Relaxed structures from a DFT study of O3 adsorbed on GaN(0001), with NH2 on three in four of the top Ga atoms and NH3 on the rest

They can include metastable forms and reference structures, such as a clean host or a free molecule. Learned potentials proposed many of the starting structures, and made any amorphous part.

A slab (Ga48H36N60O3), relaxed in r2SCAN+rVV10 with the first 57 atoms held:
147
Lattice="11.0056 0 0 -5.5028 9.5311 0 0 0 29" pbc="T T F"
H 1.828 0.011 5
H -0.904 1.588 5
H 1.828 3.165 5
H 7.331 3.188 5
H 4.598 4.766 5
H 7.33 6.342 5
H 1.827 6.365 5
H -0.904 7.942 5
H 1.828 9.52 5
N 7.339 0.003 6.02
N 4.586 1.588 5.954
N 10.085 1.588 6.02
N 1.836 3.18 6.02
N 7.339 3.174 6.02
N -0.917 4.766 5.954
N 4.582 4.766 6.02
N -3.667 6.357 6.02
N 1.836 6.351 6.02
N -0.921 7.942 6.02
N 4.586 7.943 5.954
N -3.667 9.528 6.02
Ga 3.708 0.068 6.603
Ga 0.917 1.588 6.64
Ga 6.341 1.589 6.604
Ga 3.708 3.109 6.603
Ga -1.795 3.245 6.604
Ga 0.839 4.766 6.603
Ga 6.42 4.766 6.64
Ga -1.795 6.286 6.603
Ga 3.708 6.422 6.603
Ga 0.917 7.943 6.64
Ga 6.342 7.943 6.603
Ga 3.708 9.463 6.604
N 3.668 0 8.56
N 9.171 0 8.56
N 0.917 1.589 8.56
N 6.42 1.589 8.56
N -1.834 3.177 8.56
N 3.668 3.177 8.56
N 0.917 4.766 8.56
N 6.42 4.766 8.56
N -1.834 6.354 8.56
N 3.668 6.354 8.56
N -4.586 7.943 8.56
N 0.917 7.943 8.56
Ga 1.834 0 9.198
Ga 7.337 0 9.198
Ga -0.917 1.589 9.198
Ga 4.586 1.589 9.198
Ga 1.834 3.177 9.198
Ga 7.337 3.177 9.198
Ga -0.917 4.766 9.198
Ga 4.586 4.766 9.198
Ga -3.668 6.354 9.198
Ga 1.834 6.354 9.198
Ga -0.917 7.943 9.198
Ga 4.586 7.943 9.198
N 1.836 0.002 11.145
N -0.913 1.586 11.139
N 4.587 1.587 11.146
N 1.831 3.172 11.136
N 7.336 3.183 11.137
N -0.919 4.767 11.146
N 4.592 4.765 11.137
N 1.833 6.36 11.136
N 7.333 6.354 11.144
N -0.915 7.94 11.143
N 4.587 7.944 11.145
N 1.83 9.528 11.138
Ga 9.164 0.002 11.781
Ga 0.918 1.587 11.799
Ga 6.427 1.593 11.784
Ga 3.666 3.182 11.778
Ga 9.17 3.172 11.777
Ga 0.924 4.766 11.777
Ga 6.421 4.767 11.805
Ga 3.667 6.349 11.779
Ga -1.84 6.358 11.791
Ga -4.583 7.945 11.793
Ga 0.916 7.943 11.803
Ga -1.832 9.526 11.792
N 9.158 0.004 13.726
N 0.918 1.585 13.741
N 6.432 1.6 13.724
N 3.662 3.184 13.715
N 9.172 3.167 13.721
N 0.927 4.765 13.713
N 6.423 4.768 13.744
N 3.666 6.347 13.716
N -1.845 6.352 13.743
N 0.916 7.942 13.741
N -4.587 7.953 13.745
N -1.824 9.525 13.743
Ga 4.591 1.602 14.292
Ga -0.908 4.758 14.285
Ga 4.572 7.943 14.301
Ga 1.845 0.011 14.402
Ga 7.321 0.001 14.401
Ga 10.092 1.578 14.367
Ga 1.833 3.179 14.396
Ga 7.342 3.188 14.402
Ga 4.585 4.763 14.395
Ga 1.837 6.354 14.39
Ga 7.321 6.357 14.409
Ga -0.909 7.928 14.407
N 7.178 0.075 16.306
N 1.994 0.159 16.294
N 10.069 1.544 16.296
N 4.652 1.7 16.28
N 1.725 3.18 16.306
N 7.49 3.281 16.314
N -0.847 4.699 16.276
N 4.627 4.655 16.304
N 1.908 6.421 16.301
N 7.122 6.411 16.308
N -0.843 7.732 16.307
N 4.453 7.887 16.286
H 4.708 2.706 16.537
H -0.011 4.146 16.545
H 3.562 7.398 16.522
H 5.49 1.178 16.591
H 1.84 2.2 16.579
H -1.717 4.249 16.602
H 5.414 5.242 16.591
H -0.76 5.657 16.627
H 1.02 6.831 16.597
H 8.015 0.497 16.698
H 3.795 1.298 16.665
H -0.065 1.859 16.711
H 9.354 2.163 16.667
H 7.372 2.358 16.725
H 2.534 3.633 16.721
H 6.699 3.8 16.686
H 3.825 5.122 16.715
H 1.878 5.486 16.697
H -3.682 7.321 16.705
H 5.239 7.344 16.652
H -1.739 7.504 16.721
H 1.688 8.667 16.694
H 4.449 8.817 16.715
H -2.792 9.081 16.672
H 7.627 5.714 16.843
H -0.445 8.51 16.821
H 1.165 0.03 16.863
O 9.38 0.489 18.499
O 0.462 0.074 18.916
O 10.414 0.755 19.195

A slab (Ga48H36N60O3), relaxed in r2SCAN+rVV10 with the first 57 atoms held:
147
Lattice="11.0056 0 0 -5.5028 9.5311 0 0 0 29" pbc="T T F"
H 1.828 0.011 5
H -0.904 1.588 5
H 1.828 3.165 5
H 7.331 3.188 5
H 4.598 4.766 5
H 7.33 6.342 5
H 1.827 6.365 5
H -0.904 7.942 5
H 1.828 9.52 5
N 7.339 0.003 6.02
N 4.586 1.588 5.954
N 10.085 1.588 6.02
N 1.836 3.18 6.02
N 7.339 3.174 6.02
N -0.917 4.766 5.954
N 4.582 4.766 6.02
N -3.667 6.357 6.02
N 1.836 6.351 6.02
N -0.921 7.942 6.02
N 4.586 7.943 5.954
N -3.667 9.528 6.02
Ga 3.708 0.068 6.603
Ga 0.917 1.588 6.64
Ga 6.341 1.589 6.604
Ga 3.708 3.109 6.603
Ga -1.795 3.245 6.604
Ga 0.839 4.766 6.603
Ga 6.42 4.766 6.64
Ga -1.795 6.286 6.603
Ga 3.708 6.422 6.603
Ga 0.917 7.943 6.64
Ga 6.342 7.943 6.603
Ga 3.708 9.463 6.604
N 3.668 0 8.56
N 9.171 0 8.56
N 0.917 1.589 8.56
N 6.42 1.589 8.56
N -1.834 3.177 8.56
N 3.668 3.177 8.56
N 0.917 4.766 8.56
N 6.42 4.766 8.56
N -1.834 6.354 8.56
N 3.668 6.354 8.56
N -4.586 7.943 8.56
N 0.917 7.943 8.56
Ga 1.834 0 9.198
Ga 7.337 0 9.198
Ga -0.917 1.589 9.198
Ga 4.586 1.589 9.198
Ga 1.834 3.177 9.198
Ga 7.337 3.177 9.198
Ga -0.917 4.766 9.198
Ga 4.586 4.766 9.198
Ga -3.668 6.354 9.198
Ga 1.834 6.354 9.198
Ga -0.917 7.943 9.198
Ga 4.586 7.943 9.198
N 1.835 0.003 11.145
N -0.912 1.586 11.137
N 4.586 1.588 11.145
N 1.83 3.172 11.136
N 7.337 3.184 11.138
N -0.92 4.766 11.145
N 4.592 4.765 11.137
N 1.832 6.359 11.136
N 7.334 6.354 11.145
N -0.916 7.94 11.145
N 4.588 7.944 11.146
N 1.83 9.53 11.136
Ga 9.165 0.004 11.782
Ga 0.916 1.588 11.805
Ga 6.427 1.593 11.782
Ga 3.664 3.183 11.778
Ga 9.171 3.169 11.784
Ga 0.922 4.766 11.777
Ga 6.421 4.766 11.806
Ga 3.667 6.349 11.778
Ga -1.84 6.354 11.79
Ga -4.582 7.946 11.795
Ga 0.919 7.944 11.796
Ga -1.834 9.528 11.788
N 9.157 0.005 13.722
N 0.918 1.585 13.743
N 6.43 1.599 13.721
N 3.662 3.186 13.715
N 9.174 3.162 13.723
N 0.924 4.766 13.714
N 6.422 4.769 13.745
N -1.844 6.35 13.746
N 3.662 6.346 13.716
N 0.918 7.945 13.734
N -4.585 7.952 13.749
N -1.827 9.529 13.743
Ga 4.592 1.605 14.291
Ga -0.91 4.754 14.294
Ga 4.569 7.941 14.291
Ga 1.842 0.014 14.411
Ga 7.324 0.003 14.396
Ga 10.093 1.576 14.4
Ga 1.832 3.179 14.394
Ga 7.344 3.187 14.4
Ga 4.584 4.764 14.396
Ga 1.833 6.353 14.388
Ga 7.321 6.356 14.414
Ga -0.905 7.93 14.376
N 7.179 0.08 16.305
N 1.978 0.168 16.31
N 10.104 1.405 16.311
N 4.638 1.705 16.281
N 1.726 3.198 16.304
N 7.477 3.264 16.311
N -0.873 4.623 16.28
N 4.611 4.673 16.306
N 1.871 6.434 16.299
N 7.13 6.399 16.314
N -0.88 7.792 16.283
N 4.459 7.941 16.282
H 4.681 2.711 16.54
H -0.021 4.082 16.535
H 3.565 7.49 16.549
H 5.477 1.196 16.602
H 1.839 2.222 16.59
H -1.736 4.13 16.573
H 5.404 5.249 16.596
H 0.983 6.86 16.574
H 4.491 8.928 16.59
H 8.039 0.433 16.715
H 3.781 1.292 16.657
H -0.074 1.861 16.685
H 9.341 1.945 16.711
H 7.356 2.332 16.7
H 2.539 3.655 16.707
H 6.688 3.78 16.688
H 3.811 5.159 16.702
H -0.822 5.538 16.724
H 1.828 5.504 16.707
H -3.662 7.3 16.724
H 5.241 7.402 16.661
H -1.741 7.455 16.691
H 1.596 8.68 16.7
H -2.865 9.054 16.728
H 1.108 0.106 16.827
H 7.627 5.691 16.843
H -0.558 8.575 16.839
O -1.058 6.642 18.805
O 0.385 8.257 18.924
O 0.108 7.035 19.149

A slab (Ga48H36N60O3), relaxed in r2SCAN+rVV10 with the first 57 atoms held:
147
Lattice="11.0056 0 0 -5.5028 9.5311 0 0 0 29" pbc="T T F"
H 1.828 0.011 5
H -0.904 1.588 5
H 1.828 3.165 5
H 7.331 3.188 5
H 4.598 4.766 5
H 7.33 6.342 5
H 1.827 6.365 5
H -0.904 7.942 5
H 1.828 9.52 5
N 7.339 0.003 6.02
N 4.586 1.588 5.954
N 10.085 1.588 6.02
N 1.836 3.18 6.02
N 7.339 3.174 6.02
N -0.917 4.766 5.954
N 4.582 4.766 6.02
N -3.667 6.357 6.02
N 1.836 6.351 6.02
N -0.921 7.942 6.02
N 4.586 7.943 5.954
N -3.667 9.528 6.02
Ga 3.708 0.068 6.603
Ga 0.917 1.588 6.64
Ga 6.341 1.589 6.604
Ga 3.708 3.109 6.603
Ga -1.795 3.245 6.604
Ga 0.839 4.766 6.603
Ga 6.42 4.766 6.64
Ga -1.795 6.286 6.603
Ga 3.708 6.422 6.603
Ga 0.917 7.943 6.64
Ga 6.342 7.943 6.603
Ga 3.708 9.463 6.604
N 3.668 0 8.56
N 9.171 0 8.56
N 0.917 1.589 8.56
N 6.42 1.589 8.56
N -1.834 3.177 8.56
N 3.668 3.177 8.56
N 0.917 4.766 8.56
N 6.42 4.766 8.56
N -1.834 6.354 8.56
N 3.668 6.354 8.56
N -4.586 7.943 8.56
N 0.917 7.943 8.56
Ga 1.834 0 9.198
Ga 7.337 0 9.198
Ga -0.917 1.589 9.198
Ga 4.586 1.589 9.198
Ga 1.834 3.177 9.198
Ga 7.337 3.177 9.198
Ga -0.917 4.766 9.198
Ga 4.586 4.766 9.198
Ga -3.668 6.354 9.198
Ga 1.834 6.354 9.198
Ga -0.917 7.943 9.198
Ga 4.586 7.943 9.198
N 1.835 0.002 11.143
N -0.912 1.586 11.136
N 4.586 1.587 11.145
N 1.831 3.171 11.136
N 7.336 3.182 11.137
N -0.919 4.766 11.145
N 4.592 4.764 11.136
N 1.832 6.359 11.136
N 7.334 6.353 11.143
N -0.916 7.94 11.144
N 4.587 7.943 11.145
N 1.83 9.529 11.137
Ga 9.165 0.004 11.782
Ga 0.917 1.587 11.805
Ga 6.426 1.592 11.784
Ga 3.665 3.181 11.78
Ga 9.171 3.168 11.783
Ga 0.923 4.765 11.778
Ga 6.422 4.766 11.805
Ga 3.667 6.348 11.778
Ga -1.84 6.355 11.791
Ga -4.581 7.946 11.793
Ga 0.917 7.944 11.801
Ga -1.835 9.527 11.792
N 9.158 0.004 13.721
N 0.918 1.585 13.741
N 6.43 1.597 13.725
N 3.664 3.184 13.717
N 9.174 3.162 13.722
N 0.926 4.765 13.715
N 6.423 4.767 13.743
N -1.844 6.349 13.743
N 3.664 6.345 13.714
N 0.917 7.944 13.739
N -4.584 7.951 13.743
N -1.828 9.526 13.743
Ga 4.59 1.6 14.297
Ga -0.909 4.753 14.29
Ga 4.573 7.941 14.289
Ga 1.843 0.011 14.414
Ga 7.326 0.001 14.398
Ga -0.911 1.576 14.4
Ga 1.832 3.177 14.397
Ga 7.345 3.186 14.401
Ga 4.586 4.764 14.395
Ga 1.836 6.354 14.392
Ga 7.322 6.356 14.411
Ga -0.911 7.93 14.396
N 7.191 0.062 16.31
N 1.953 0.168 16.303
N 10.093 1.422 16.311
N 4.643 1.694 16.285
N 1.73 3.196 16.306
N 7.475 3.271 16.312
N -0.862 4.654 16.28
N 4.622 4.675 16.305
N 1.899 6.425 16.303
N 7.132 6.405 16.306
N -0.831 7.741 16.289
N 4.464 7.943 16.279
H 4.689 2.698 16.546
H -0.014 4.113 16.543
H 3.577 7.474 16.543
H 5.48 1.183 16.607
H 1.836 2.216 16.585
H -1.728 4.182 16.59
H 5.416 5.255 16.591
H 1.004 6.828 16.589
H 4.48 8.929 16.59
H 8.039 0.458 16.706
H 3.795 1.28 16.679
H -0.076 1.86 16.686
H 9.34 1.984 16.699
H 7.366 2.342 16.709
H 2.549 3.643 16.709
H 6.674 3.775 16.682
H 3.823 5.158 16.706
H 1.87 5.488 16.697
H -0.794 5.599 16.663
H -3.67 7.301 16.731
H 5.255 7.417 16.658
H -1.706 7.484 16.732
H 1.679 8.647 16.681
H 1.08 0.12 16.815
H 7.598 5.688 16.85
H -0.408 8.5 16.812
H -2.888 9.096 16.775
O -2.562 7.633 18.809
O -1.175 9.307 18.801
O -1.479 8.155 19.25

A slab (Ga48H36N60O3), relaxed in r2SCAN+rVV10 with the first 57 atoms held:
147
Lattice="11.0056 0 0 -5.5028 9.5311 0 0 0 29" pbc="T T F"
H 1.828 0.011 5
H -0.904 1.588 5
H 1.828 3.165 5
H 7.331 3.188 5
H 4.598 4.766 5
H 7.33 6.342 5
H 1.827 6.365 5
H -0.904 7.942 5
H 1.828 9.52 5
N 7.339 0.003 6.02
N 4.586 1.588 5.954
N 10.085 1.588 6.02
N 1.836 3.18 6.02
N 7.339 3.174 6.02
N -0.917 4.766 5.954
N 4.582 4.766 6.02
N -3.667 6.357 6.02
N 1.836 6.351 6.02
N -0.921 7.942 6.02
N 4.586 7.943 5.954
N -3.667 9.528 6.02
Ga 3.708 0.068 6.603
Ga 0.917 1.588 6.64
Ga 6.341 1.589 6.604
Ga 3.708 3.109 6.603
Ga -1.795 3.245 6.604
Ga 0.839 4.766 6.603
Ga 6.42 4.766 6.64
Ga -1.795 6.286 6.603
Ga 3.708 6.422 6.603
Ga 0.917 7.943 6.64
Ga 6.342 7.943 6.603
Ga 3.708 9.463 6.604
N 3.668 0 8.56
N 9.171 0 8.56
N 0.917 1.589 8.56
N 6.42 1.589 8.56
N -1.834 3.177 8.56
N 3.668 3.177 8.56
N 0.917 4.766 8.56
N 6.42 4.766 8.56
N -1.834 6.354 8.56
N 3.668 6.354 8.56
N -4.586 7.943 8.56
N 0.917 7.943 8.56
Ga 1.834 0 9.198
Ga 7.337 0 9.198
Ga -0.917 1.589 9.198
Ga 4.586 1.589 9.198
Ga 1.834 3.177 9.198
Ga 7.337 3.177 9.198
Ga -0.917 4.766 9.198
Ga 4.586 4.766 9.198
Ga -3.668 6.354 9.198
Ga 1.834 6.354 9.198
Ga -0.917 7.943 9.198
Ga 4.586 7.943 9.198
N 1.836 0.003 11.143
N -0.911 1.586 11.138
N 4.586 1.587 11.146
N 1.83 3.172 11.136
N 7.338 3.183 11.137
N -0.919 4.766 11.146
N 4.593 4.765 11.136
N 1.832 6.36 11.136
N 7.334 6.354 11.144
N -0.915 7.94 11.144
N 4.588 7.944 11.146
N 1.83 9.528 11.139
Ga 9.166 0.004 11.778
Ga 0.918 1.587 11.805
Ga 6.427 1.595 11.778
Ga 3.664 3.183 11.775
Ga 9.172 3.17 11.783
Ga 0.923 4.766 11.779
Ga 6.422 4.766 11.804
Ga 3.667 6.349 11.778
Ga -1.839 6.355 11.793
Ga -4.58 7.946 11.792
Ga 0.915 7.942 11.802
Ga -1.834 9.525 11.792
N 9.16 0.006 13.723
N 0.919 1.584 13.744
N 6.431 1.601 13.721
N 3.662 3.187 13.712
N 9.176 3.162 13.724
N 0.928 4.767 13.716
N 6.423 4.766 13.743
N 3.665 6.346 13.714
N -1.844 6.35 13.745
N 0.915 7.944 13.743
N -4.584 7.953 13.744
N -1.825 9.524 13.744
Ga 4.588 1.602 14.281
Ga -0.908 4.755 14.29
Ga 4.574 7.939 14.29
Ga 1.846 0.011 14.411
Ga 7.324 0.005 14.371
Ga -0.909 1.579 14.402
Ga 1.833 3.178 14.396
Ga 7.348 3.189 14.401
Ga 4.586 4.763 14.392
Ga 1.838 6.354 14.396
Ga 7.322 6.355 14.408
Ga -0.911 7.928 14.413
N 7.229 0.052 16.296
N 1.982 0.154 16.306
N 10.094 1.416 16.313
N 4.657 1.716 16.265
N 1.733 3.189 16.305
N 7.481 3.278 16.313
N -0.848 4.663 16.279
N 4.63 4.664 16.302
N 1.904 6.442 16.305
N 7.115 6.411 16.306
N -0.858 7.713 16.303
N 4.47 7.935 16.279
H 4.705 2.726 16.515
H -0.003 4.117 16.541
H 3.577 7.473 16.541
H 5.494 1.211 16.583
H 1.842 2.212 16.59
H -1.714 4.199 16.596
H 5.417 5.255 16.583
H -0.772 5.615 16.647
H 0.997 6.823 16.589
H 5.258 7.398 16.649
H 4.495 8.918 16.595
H 8.071 0.433 16.721
H 3.814 1.305 16.673
H -0.066 1.836 16.688
H 9.356 1.997 16.704
H 7.394 2.351 16.721
H 2.545 3.642 16.714
H 6.675 3.773 16.684
H 3.828 5.133 16.712
H 1.9 5.512 16.713
H -3.655 7.318 16.694
H -1.755 7.447 16.692
H 1.649 8.649 16.687
H -2.815 9.103 16.74
H 7.614 5.704 16.834
H 1.132 0.085 16.853
H -0.495 8.462 16.882
O 6.05 0.027 18.672
O 3.898 0.319 18.874
O 5.086 0.707 19.16

A slab (Ga48H36N60O3), relaxed in r2SCAN+rVV10 with the first 57 atoms held:
147
Lattice="11.0056 0 0 -5.5028 9.5311 0 0 0 29" pbc="T T F"
H 1.828 0.011 5
H -0.904 1.588 5
H 1.828 3.165 5
H 7.331 3.188 5
H 4.598 4.766 5
H 7.33 6.342 5
H 1.827 6.365 5
H -0.904 7.942 5
H 1.828 9.52 5
N 7.339 0.003 6.02
N 4.586 1.588 5.954
N 10.085 1.588 6.02
N 1.836 3.18 6.02
N 7.339 3.174 6.02
N -0.917 4.766 5.954
N 4.582 4.766 6.02
N -3.667 6.357 6.02
N 1.836 6.351 6.02
N -0.921 7.942 6.02
N 4.586 7.943 5.954
N -3.667 9.528 6.02
Ga 3.708 0.068 6.603
Ga 0.917 1.588 6.64
Ga 6.341 1.589 6.604
Ga 3.708 3.109 6.603
Ga -1.795 3.245 6.604
Ga 0.839 4.766 6.603
Ga 6.42 4.766 6.64
Ga -1.795 6.286 6.603
Ga 3.708 6.422 6.603
Ga 0.917 7.943 6.64
Ga 6.342 7.943 6.603
Ga 3.708 9.463 6.604
N 3.668 0 8.56
N 9.171 0 8.56
N 0.917 1.589 8.56
N 6.42 1.589 8.56
N -1.834 3.177 8.56
N 3.668 3.177 8.56
N 0.917 4.766 8.56
N 6.42 4.766 8.56
N -1.834 6.354 8.56
N 3.668 6.354 8.56
N -4.586 7.943 8.56
N 0.917 7.943 8.56
Ga 1.834 0 9.198
Ga 7.337 0 9.198
Ga -0.917 1.589 9.198
Ga 4.586 1.589 9.198
Ga 1.834 3.177 9.198
Ga 7.337 3.177 9.198
Ga -0.917 4.766 9.198
Ga 4.586 4.766 9.198
Ga -3.668 6.354 9.198
Ga 1.834 6.354 9.198
Ga -0.917 7.943 9.198
Ga 4.586 7.943 9.198
N 1.833 0.003 11.143
N -0.91 1.589 11.138
N 4.585 1.586 11.147
N 1.834 3.17 11.139
N 7.336 3.18 11.134
N -0.916 4.765 11.143
N 4.588 4.768 11.145
N 1.831 6.36 11.139
N 7.335 6.355 11.142
N -0.915 7.941 11.14
N 4.587 7.948 11.145
N 1.83 9.528 11.137
Ga 9.165 0.009 11.784
Ga 0.918 1.588 11.81
Ga 6.426 1.59 11.785
Ga 3.665 3.175 11.78
Ga 9.17 3.171 11.782
Ga 0.923 4.763 11.781
Ga 6.428 4.764 11.79
Ga -1.834 6.354 11.786
Ga 3.663 6.363 11.774
Ga -4.583 7.947 11.793
Ga 0.914 7.945 11.803
Ga -1.836 9.523 11.792
N 9.16 0.013 13.723
N 0.921 1.59 13.749
N 6.43 1.595 13.721
N 3.671 3.179 13.739
N 9.163 3.17 13.719
N 0.928 4.758 13.716
N 6.423 4.765 13.732
N -1.837 6.346 13.732
N 3.662 6.368 13.724
N -4.584 7.949 13.744
N 0.912 7.944 13.74
N -1.833 9.519 13.738
Ga 4.597 1.58 14.309
Ga -0.91 4.751 14.296
Ga 4.583 4.771 14.287
Ga 4.583 7.962 14.315
Ga 1.841 0.011 14.415
Ga 7.326 0 14.398
Ga -0.915 1.593 14.393
Ga 1.831 3.178 14.424
Ga 7.337 3.182 14.412
Ga -3.668 6.358 14.389
Ga 1.818 6.354 14.395
Ga -0.914 7.926 14.408
N 7.144 0.044 16.303
N 1.952 0.13 16.312
N 4.629 1.529 16.28
N 10.088 1.47 16.303
N 1.759 3.201 16.325
N 7.444 3.264 16.313
N -0.864 4.659 16.282
N 4.575 5.119 16.281
N 7.113 6.315 16.265
N 1.883 6.41 16.298
N -0.908 7.679 16.297
N 4.421 8.116 16.297
H 5.474 5.689 16.369
H 5.475 0.987 16.548
H 3.775 5.72 16.522
H 4.451 9.14 16.506
H 3.762 1.09 16.608
H 1.859 2.228 16.621
H -0.019 4.124 16.556
H -1.728 4.19 16.599
H 0.998 6.823 16.599
H -1.822 7.389 16.631
H 3.501 7.735 16.566
H -0.089 1.92 16.683
H 9.321 2.013 16.69
H 7.352 2.328 16.7
H 4.687 2.484 16.681
H 6.644 3.743 16.731
H 1.853 5.481 16.712
H -0.8 5.612 16.653
H 1.604 8.633 16.678
H -2.988 8.93 16.729
H 1.069 0.154 16.808
H 7.957 0.452 16.755
H 2.57 3.645 16.758
H 7.514 5.576 16.829
H -3.888 7.172 16.8
H 5.096 7.625 16.89
H -0.597 8.453 16.872
O 4.651 4.092 17.186
O 4.944 6.386 18.47
O 5.306 5.204 18.736

A slab (Ga48H36N60O3, net moment 2 μB), relaxed in r2SCAN+rVV10 with the first 57 atoms held:
147
Lattice="11.0056 0 0 -5.5028 9.5311 0 0 0 29" pbc="T T F"
H 1.828 0.011 5
H -0.904 1.588 5
H 1.828 3.165 5
H 7.331 3.188 5
H 4.598 4.766 5
H 7.33 6.342 5
H 1.827 6.365 5
H -0.904 7.942 5
H 1.828 9.52 5
N 7.339 0.003 6.02
N 4.586 1.588 5.954
N 10.085 1.588 6.02
N 1.836 3.18 6.02
N 7.339 3.174 6.02
N -0.917 4.766 5.954
N 4.582 4.766 6.02
N -3.667 6.357 6.02
N 1.836 6.351 6.02
N -0.921 7.942 6.02
N 4.586 7.943 5.954
N -3.667 9.528 6.02
Ga 3.708 0.068 6.603
Ga 0.917 1.588 6.64
Ga 6.341 1.589 6.604
Ga 3.708 3.109 6.603
Ga -1.795 3.245 6.604
Ga 0.839 4.766 6.603
Ga 6.42 4.766 6.64
Ga -1.795 6.286 6.603
Ga 3.708 6.422 6.603
Ga 0.917 7.943 6.64
Ga 6.342 7.943 6.603
Ga 3.708 9.463 6.604
N 3.668 0 8.56
N 9.171 0 8.56
N 0.917 1.589 8.56
N 6.42 1.589 8.56
N -1.834 3.177 8.56
N 3.668 3.177 8.56
N 0.917 4.766 8.56
N 6.42 4.766 8.56
N -1.834 6.354 8.56
N 3.668 6.354 8.56
N -4.586 7.943 8.56
N 0.917 7.943 8.56
Ga 1.834 0 9.198
Ga 7.337 0 9.198
Ga -0.917 1.589 9.198
Ga 4.586 1.589 9.198
Ga 1.834 3.177 9.198
Ga 7.337 3.177 9.198
Ga -0.917 4.766 9.198
Ga 4.586 4.766 9.198
Ga -3.668 6.354 9.198
Ga 1.834 6.354 9.198
Ga -0.917 7.943 9.198
Ga 4.586 7.943 9.198
N 1.834 0.004 11.142
N -0.911 1.59 11.137
N 4.585 1.585 11.146
N 1.834 3.171 11.139
N 7.336 3.18 11.136
N -0.917 4.765 11.146
N 4.589 4.765 11.143
N 1.831 6.359 11.138
N 7.335 6.353 11.143
N -0.915 7.94 11.142
N 4.587 7.947 11.144
N 1.828 9.528 11.136
Ga 9.164 0.01 11.776
Ga 0.918 1.589 11.808
Ga 6.425 1.591 11.787
Ga 3.666 3.175 11.782
Ga 9.169 3.171 11.784
Ga 0.924 4.763 11.782
Ga 6.426 4.764 11.795
Ga -1.836 6.355 11.79
Ga 3.664 6.356 11.773
Ga -4.58 7.947 11.787
Ga 0.915 7.944 11.804
Ga -1.835 9.524 11.793
N 9.158 0.015 13.714
N 0.92 1.59 13.747
N 6.431 1.595 13.723
N 3.669 3.175 13.732
N 9.164 3.168 13.725
N 0.928 4.761 13.718
N 6.422 4.766 13.737
N -1.842 6.347 13.742
N 3.663 6.359 13.72
N 0.914 7.943 13.743
N -4.584 7.951 13.736
N -1.832 9.518 13.739
Ga 4.597 1.581 14.321
Ga -0.909 4.752 14.294
Ga 4.582 4.761 14.317
Ga 4.576 7.96 14.278
Ga 1.842 0.011 14.407
Ga 7.327 0.002 14.397
Ga -0.914 1.589 14.39
Ga 1.834 3.178 14.423
Ga 7.336 3.183 14.416
Ga 1.825 6.354 14.397
Ga 7.327 6.358 14.394
Ga -0.913 7.927 14.407
N 7.193 0.04 16.305
N 1.946 0.127 16.306
N 10.096 1.448 16.304
N 4.634 1.592 16.273
N 1.76 3.205 16.326
N 7.432 3.289 16.322
N -0.855 4.664 16.283
N 4.565 5.039 16.303
N 1.914 6.384 16.309
N 7.098 6.361 16.29
N -0.857 7.705 16.304
N 4.469 8.083 16.271
H 3.757 5.63 16.528
H 5.422 5.617 16.452
H 4.479 9.102 16.503
H 3.784 1.146 16.622
H 5.475 1.077 16.572
H 1.831 2.224 16.604
H -0.011 4.12 16.553
H -1.724 4.208 16.605
H -0.775 5.617 16.649
H 1.043 6.82 16.618
H 3.589 7.647 16.585
H 8.022 0.442 16.73
H -0.074 1.892 16.677
H 9.338 1.999 16.699
H 7.399 2.346 16.702
H 4.65 2.619 16.657
H 2.608 3.599 16.748
H 6.578 3.692 16.722
H 1.838 5.438 16.68
H -3.686 7.235 16.748
H -1.757 7.448 16.691
H 5.249 7.612 16.727
H 1.658 8.628 16.677
H -2.909 9.01 16.733
H 1.079 0.103 16.828
H 7.537 5.602 16.8
H -0.507 8.496 16.832
O 4.599 3.978 17.226
O 5.131 6.589 18.955
O 5.588 5.529 19.317
